Relaxed structures from a DFT study of 1,5-cyclooctadiene adsorbed on α-cristobalite SiO2(101) with 4.9 single silanols per nm²

They can include metastable forms and reference structures, such as a clean host or a free molecule. Learned potentials proposed many of the starting structures, and made any amorphous part.

A slab (C8H28O64Si32), relaxed in r2SCAN+rVV10 with the first 40 atoms held:
132
Lattice="12.8567 0 0 -2.0524 12.6918 0 0 0 29" pbc="T T F"
H 7.08 2.814 5
H 3.353 5.987 5
H -0.375 9.16 5
H 8.755 12.333 5
H 1.73 0.184 5.474
H 10.859 3.357 5.474
H 7.132 6.53 5.474
H 3.405 9.703 5.474
O 5.86 1.102 6.332
O 2.133 4.275 6.332
O 11.262 7.448 6.332
O 7.535 10.621 6.332
Si 6.589 2.542 6.355
Si 2.862 5.715 6.355
Si -0.866 8.888 6.355
Si 8.264 12.061 6.355
Si 2.254 0.294 6.843
O 9.267 0.518 6.773
Si 11.383 3.467 6.843
O 5.539 3.691 6.773
Si 7.656 6.64 6.843
O 1.812 6.864 6.773
Si 3.929 9.813 6.843
O 10.941 10.037 6.773
O 0 2.816 6.898
O 9.129 5.989 6.898
O 5.402 9.162 6.898
O 1.675 12.335 6.898
Si 5.232 0.017 7.345
O 2.383 1.84 7.29
Si 1.505 3.19 7.345
O 11.512 5.013 7.29
Si 10.634 6.363 7.345
O 7.785 8.186 7.29
Si 6.907 9.536 7.345
O 4.058 11.358 7.29
O 7.806 2.577 7.414
O 4.078 5.75 7.414
O 0.351 8.923 7.414
O 9.48 12.096 7.414
Si 1.648 8.067 7.844
Si 10.781 11.237 7.85
Si 9.104 1.718 7.855
O 10.407 2.672 7.864
Si 5.378 4.894 7.857
O 6.682 5.846 7.865
O 2.954 9.017 7.866
O -0.775 12.196 7.862
O 5.281 0.666 8.818
O 1.502 3.821 8.834
O 10.647 7.004 8.822
O 6.946 10.155 8.833
O 1.428 7.491 9.336
O 10.612 10.641 9.339
O 8.899 1.145 9.352
O 5.177 4.359 9.371
Si 4.603 0.4 10.248
O 9.217 5.323 10.247
O 1.761 11.678 10.195
O 0.046 2.193 10.294
Si 0.852 3.595 10.294
Si 9.988 6.75 10.268
O 5.509 8.484 10.262
Si 6.303 9.9 10.287
O 3.581 1.603 10.577
O 8.964 7.948 10.618
O 5.273 11.106 10.604
O -0.131 4.82 10.66
Si 9.382 1.335 10.889
Si 5.652 4.532 10.912
Si 1.939 7.709 10.851
Si 11.087 10.876 10.87
O 10.85 0.709 11.104
O 7.13 3.929 11.124
O 3.396 7.049 11.056
O -0.294 10.269 11.135
O 2.093 9.272 11.226
O -1.652 12.447 11.207
O 9.493 2.898 11.28
Si 1.253 10.647 11.343
O 5.749 0.393 11.388
Si 12.386 1.105 11.387
O 2.039 3.584 11.398
Si 8.679 4.287 11.379
O 5.739 6.08 11.379
O 11.155 6.773 11.381
Si 4.922 7.475 11.383
O 7.453 9.915 11.419
Si 3.351 2.706 11.738
Si 5.024 12.226 11.745
O 8.332 0.546 11.84
O 4.618 3.707 11.848
Si -0.369 5.96 11.79
O 0.9 6.969 11.847
Si 8.795 9.074 11.781
O 10.038 10.107 11.821
O 8.865 4.977 12.845
O 5.089 8.289 12.777
O 1.508 11.343 12.802
O 12.536 1.69 12.889
O 3.04 1.951 13.149
H 2.436 11.361 13.082
H 3.284 1.02 13.213
H 0.572 1.86 13.21
H 9.756 4.962 13.217
O -0.675 5.313 13.238
O 8.681 8.38 13.236
O 4.666 11.483 13.153
H 8.482 7.438 13.259
H 5.028 10.594 13.26
H 2.612 5.773 13.529
H 4.85 7.909 13.639
H 2.425 7.684 13.69
H -0.037 5.376 13.967
H 2.836 4.148 14.114
H 4.929 5.321 14.302
C 2.783 5.189 14.434
H 2.283 9.272 14.381
C 2.366 8.213 14.637
H 0.219 8.081 14.724
C 4.148 5.528 15.047
C 1.64 5.303 15.406
C 1.075 7.814 15.359
C 3.611 8.013 15.455
C 4.346 6.904 15.604
C 0.942 6.383 15.778
H 1.363 4.368 15.889
H 4.352 4.82 15.858
H 3.951 8.89 16.001
H 5.226 6.994 16.238
H 0.961 8.431 16.257
H 0.149 6.213 16.504

A slab (C8H28O64Si32), relaxed in r2SCAN+rVV10 with the first 40 atoms held:
132
Lattice="12.8567 0 0 -2.0524 12.6918 0 0 0 29" pbc="T T F"
H 7.08 2.814 5
H 3.353 5.987 5
H -0.375 9.16 5
H 8.755 12.333 5
H 1.73 0.184 5.474
H 10.859 3.357 5.474
H 7.132 6.53 5.474
H 3.405 9.703 5.474
O 5.86 1.102 6.332
O 2.133 4.275 6.332
O 11.262 7.448 6.332
O 7.535 10.621 6.332
Si 6.589 2.542 6.355
Si 2.862 5.715 6.355
Si -0.866 8.888 6.355
Si 8.264 12.061 6.355
Si 2.254 0.294 6.843
O 9.267 0.518 6.773
Si 11.383 3.467 6.843
O 5.539 3.691 6.773
Si 7.656 6.64 6.843
O 1.812 6.864 6.773
Si 3.929 9.813 6.843
O 10.941 10.037 6.773
O 0 2.816 6.898
O 9.129 5.989 6.898
O 5.402 9.162 6.898
O 1.675 12.335 6.898
Si 5.232 0.017 7.345
O 2.383 1.84 7.29
Si 1.505 3.19 7.345
O 11.512 5.013 7.29
Si 10.634 6.363 7.345
O 7.785 8.186 7.29
Si 6.907 9.536 7.345
O 4.058 11.358 7.29
O 7.806 2.577 7.414
O 4.078 5.75 7.414
O 0.351 8.923 7.414
O 9.48 12.096 7.414
Si 9.101 1.717 7.848
Si 10.781 11.244 7.847
O 10.407 2.668 7.866
Si 5.378 4.892 7.852
O 6.68 5.847 7.863
Si 1.651 8.065 7.854
O 2.953 9.02 7.864
O -0.772 12.194 7.864
O 5.262 0.649 8.827
O 1.546 3.808 8.834
O 10.632 6.984 8.837
O 6.95 10.171 8.825
O 8.864 1.117 9.327
O 5.183 4.319 9.347
O 1.459 7.506 9.359
O 10.595 10.7 9.357
O 0.072 2.159 10.25
O 5.492 8.471 10.2
O 1.764 11.665 10.238
Si 4.602 0.392 10.271
Si 0.894 3.558 10.285
O 9.247 5.297 10.304
Si 10.004 6.727 10.302
Si 6.274 9.888 10.255
O 3.585 1.592 10.619
O -0.11 4.78 10.609
O 5.238 11.079 10.591
O 8.973 7.92 10.664
Si 9.377 1.295 10.849
Si 5.679 4.509 10.879
Si 1.944 7.697 10.895
Si 11.068 10.902 10.888
O 10.85 0.654 11.008
O 7.143 3.869 11.085
O 3.421 7.089 11.113
O -0.323 10.279 11.132
O 9.512 2.849 11.248
O 5.805 6.073 11.269
O 2.051 9.26 11.299
O -1.688 12.451 11.349
O 5.764 0.38 11.397
Si 12.356 1.13 11.359
O 2.044 3.542 11.418
Si 8.683 4.23 11.396
O 11.19 6.759 11.401
Si 4.97 7.448 11.351
O 7.417 9.89 11.398
Si 1.225 10.643 11.379
Si 5.027 12.199 11.742
O 8.354 0.499 11.823
Si 3.387 2.71 11.784
O 4.624 3.749 11.831
Si -0.35 5.891 11.764
Si 8.767 9.074 11.779
O 10.011 10.106 11.815
O 0.909 6.906 11.85
O 12.483 1.928 12.767
O 5.19 8.168 12.804
O 1.406 11.349 12.843
O 8.814 4.821 12.896
H 3.124 1.038 13.217
O 3.254 1.992 13.228
H -0.378 4.234 13.249
H 9.691 5.071 13.207
O -0.658 5.155 13.179
H 6.051 8.013 13.213
O 8.545 8.396 13.232
H 4.951 10.518 13.207
H 2.31 11.381 13.184
O 4.729 11.457 13.164
H 12.328 1.473 13.614
H 9.071 11.872 13.569
H 10.785 11.028 13.814
H 9.7 0.084 13.989
H 8.992 8.777 14.005
C 8.501 12.248 14.419
H -0.75 10.241 14.614
H 7.247 10.511 14.598
C -1.657 10.821 14.795
H -0.437 12.588 14.866
C 7.951 11.07 15.229
C 11.337 0.53 15.257
C -1.242 12.136 15.46
H 10.765 1.393 15.593
C 10.261 9.989 15.629
C 12.606 0.474 15.682
C 8.939 10.106 15.808
H 7.338 11.457 16.051
H 10.744 9.197 16.196
H 0.083 1.31 16.294
H -0.782 11.924 16.433
H 8.488 9.386 16.489

A slab (C8H28O64Si32), relaxed in r2SCAN+rVV10 with the first 40 atoms held:
132
Lattice="12.8567 0 0 -2.0524 12.6918 0 0 0 29" pbc="T T F"
H 7.08 2.814 5
H 3.353 5.987 5
H -0.375 9.16 5
H 8.755 12.333 5
H 1.73 0.184 5.474
H 10.859 3.357 5.474
H 7.132 6.53 5.474
H 3.405 9.703 5.474
O 5.86 1.102 6.332
O 2.133 4.275 6.332
O 11.262 7.448 6.332
O 7.535 10.621 6.332
Si 6.589 2.542 6.355
Si 2.862 5.715 6.355
Si -0.866 8.888 6.355
Si 8.264 12.061 6.355
Si 2.254 0.294 6.843
O 9.267 0.518 6.773
Si 11.383 3.467 6.843
O 5.539 3.691 6.773
Si 7.656 6.64 6.843
O 1.812 6.864 6.773
Si 3.929 9.813 6.843
O 10.941 10.037 6.773
O 0 2.816 6.898
O 9.129 5.989 6.898
O 5.402 9.162 6.898
O 1.675 12.335 6.898
Si 5.232 0.017 7.345
O 2.383 1.84 7.29
Si 1.505 3.19 7.345
O 11.512 5.013 7.29
Si 10.634 6.363 7.345
O 7.785 8.186 7.29
Si 6.907 9.536 7.345
O 4.058 11.358 7.29
O 7.806 2.577 7.414
O 4.078 5.75 7.414
O 0.351 8.923 7.414
O 9.48 12.096 7.414
Si 10.777 11.238 7.849
Si 9.107 1.72 7.853
O 10.409 2.676 7.863
Si 5.377 4.891 7.854
O 6.679 5.847 7.864
Si 1.649 8.065 7.853
O 2.953 9.018 7.865
O -0.774 12.19 7.866
O 5.268 0.652 8.824
O 1.536 3.83 8.825
O 10.668 7.008 8.821
O 6.903 10.16 8.835
O 10.552 10.666 9.342
O 8.935 1.157 9.358
O 5.184 4.312 9.35
O 1.441 7.503 9.354
O 0.113 2.133 10.23
O 9.187 5.342 10.203
O 1.777 11.669 10.241
Si 4.609 0.399 10.269
Si 0.874 3.562 10.264
Si 9.982 6.751 10.251
O 5.46 8.53 10.31
Si 6.257 9.941 10.299
O 3.579 1.603 10.586
O -0.163 4.753 10.604
O 8.97 7.958 10.588
O 5.264 11.165 10.647
Si 9.413 1.381 10.891
Si 5.656 4.522 10.887
Si 1.913 7.694 10.892
Si 11.055 10.848 10.867
O -0.33 10.214 11.047
O 10.884 0.768 11.145
O 7.134 3.92 11.125
O 3.379 7.068 11.117
O 9.53 2.95 11.262
O 5.76 6.087 11.261
O 2.023 9.252 11.306
O -1.668 12.405 11.278
O 5.759 0.427 11.4
Si 12.437 1.111 11.377
O 2.029 3.586 11.397
Si 8.675 4.314 11.356
O 11.136 6.744 11.388
Si 4.917 7.459 11.405
O 7.442 9.942 11.401
Si 1.2 10.641 11.352
Si 3.352 2.717 11.741
Si -0.399 5.882 11.74
O 8.363 0.618 11.845
O 4.616 3.721 11.835
O 0.862 6.89 11.83
Si 8.751 9.065 11.753
O 10.028 10.06 11.839
Si 5.052 12.3 11.794
O -0.171 1.803 12.835
O 8.89 5.036 12.806
O 1.393 11.429 12.763
O 5.038 8.072 12.901
H 0.747 1.786 13.144
O 3.013 1.964 13.148
H 3.374 1.073 13.245
H 9.786 4.981 13.166
O -0.734 5.165 13.166
H 8.65 7.376 13.214
H 5.917 8.292 13.231
O 8.466 8.322 13.171
H -0.403 4.268 13.295
O 4.901 11.657 13.27
H -0.592 8.61 13.386
H 4.108 11.133 13.424
H 0.963 11.053 13.554
H 2.287 7.715 14.022
H -1.447 10.752 14.028
C -0.67 8.776 14.469
H 11.211 8.348 14.739
H 3.588 9.442 14.688
C -0.742 10.253 14.691
C 1.835 8.381 14.752
H 0.298 6.939 14.929
C 2.594 9.411 15.134
C 0.443 7.993 15.177
H -0.335 12.1 15.511
C -0.102 11.037 15.568
H 2.639 11.464 15.643
C 2.329 10.517 16.106
H 0.317 8.066 16.256
C 0.895 10.668 16.631
H 3.007 10.396 16.961
H 0.599 9.763 17.157
H 0.899 11.464 17.379

A slab (C8H28O64Si32), relaxed in r2SCAN+rVV10 with the first 40 atoms held:
132
Lattice="12.8567 0 0 -2.0524 12.6918 0 0 0 29" pbc="T T F"
H 7.08 2.814 5
H 3.353 5.987 5
H -0.375 9.16 5
H 8.755 12.333 5
H 1.73 0.184 5.474
H 10.859 3.357 5.474
H 7.132 6.53 5.474
H 3.405 9.703 5.474
O 5.86 1.102 6.332
O 2.133 4.275 6.332
O 11.262 7.448 6.332
O 7.535 10.621 6.332
Si 6.589 2.542 6.355
Si 2.862 5.715 6.355
Si -0.866 8.888 6.355
Si 8.264 12.061 6.355
Si 2.254 0.294 6.843
O 9.267 0.518 6.773
Si 11.383 3.467 6.843
O 5.539 3.691 6.773
Si 7.656 6.64 6.843
O 1.812 6.864 6.773
Si 3.929 9.813 6.843
O 10.941 10.037 6.773
O 0 2.816 6.898
O 9.129 5.989 6.898
O 5.402 9.162 6.898
O 1.675 12.335 6.898
Si 5.232 0.017 7.345
O 2.383 1.84 7.29
Si 1.505 3.19 7.345
O 11.512 5.013 7.29
Si 10.634 6.363 7.345
O 7.785 8.186 7.29
Si 6.907 9.536 7.345
O 4.058 11.358 7.29
O 7.806 2.577 7.414
O 4.078 5.75 7.414
O 0.351 8.923 7.414
O 9.48 12.096 7.414
Si 10.777 11.238 7.85
Si 9.107 1.72 7.853
O 10.409 2.676 7.863
Si 5.377 4.891 7.853
O 6.679 5.847 7.863
Si 1.65 8.065 7.853
O 2.953 9.019 7.865
O -0.774 12.189 7.866
O 5.268 0.649 8.825
O 1.537 3.83 8.825
O 10.669 7.008 8.821
O 6.903 10.164 8.833
O 5.184 4.309 9.349
O 10.552 10.667 9.344
O 8.935 1.157 9.357
O 1.446 7.501 9.354
O 0.118 2.127 10.228
O 9.188 5.342 10.204
O 1.776 11.67 10.248
Si 4.611 0.398 10.272
Si 0.875 3.559 10.264
Si 9.985 6.75 10.252
O 5.465 8.529 10.303
Si 6.259 9.943 10.296
O 3.582 1.604 10.587
O -0.166 4.746 10.603
O 8.973 7.958 10.59
O 5.262 11.162 10.648
Si 9.415 1.38 10.889
Si 5.659 4.52 10.884
Si 1.918 7.691 10.892
Si 11.056 10.846 10.87
O -0.329 10.212 11.048
O 10.885 0.767 11.143
O 7.136 3.916 11.122
O 3.386 7.072 11.122
O 9.534 2.95 11.26
O 5.767 6.085 11.255
O 2.022 9.249 11.308
O -1.668 12.402 11.283
O 5.761 0.427 11.402
Si 12.438 1.108 11.377
O 2.03 3.585 11.397
Si 8.677 4.312 11.355
O 11.14 6.743 11.387
Si 4.927 7.458 11.401
O 7.446 9.946 11.396
Si 1.2 10.639 11.356
Si 3.354 2.718 11.742
Si -0.397 5.877 11.739
O 8.364 0.62 11.843
O 4.617 3.724 11.834
O 0.869 6.88 11.827
Si 8.751 9.066 11.753
O 10.031 10.055 11.843
Si 5.055 12.299 11.795
O -0.172 1.806 12.833
O 8.89 5.033 12.806
O 1.395 11.422 12.769
O 5.066 8.072 12.896
H 0.745 1.784 13.145
O 3.015 1.967 13.15
H 9.785 4.974 13.169
O -0.731 5.16 13.165
H 8.659 7.383 13.223
H 5.954 8.26 13.222
O 8.449 8.323 13.168
H 3.382 1.08 13.253
H -0.405 4.261 13.289
O 4.91 11.659 13.272
H -0.492 8.56 13.391
H 4.147 11.091 13.418
H 0.992 11.029 13.566
H 2.412 7.7 13.995
H -1.378 10.676 14.074
C -0.564 8.706 14.477
C 1.951 8.348 14.735
H 11.329 8.255 14.749
H 3.687 9.436 14.683
C -0.66 10.178 14.725
H 0.438 6.879 14.896
C 2.695 9.384 15.129
C 0.568 7.93 15.162
C -0.026 10.958 15.609
H -0.275 12.017 15.571
H 2.708 11.431 15.669
C 2.418 10.472 16.12
H 0.449 7.982 16.244
C 0.987 10.588 16.658
H 3.105 10.349 16.968
H 0.711 9.669 17.171
H 0.982 11.371 17.42
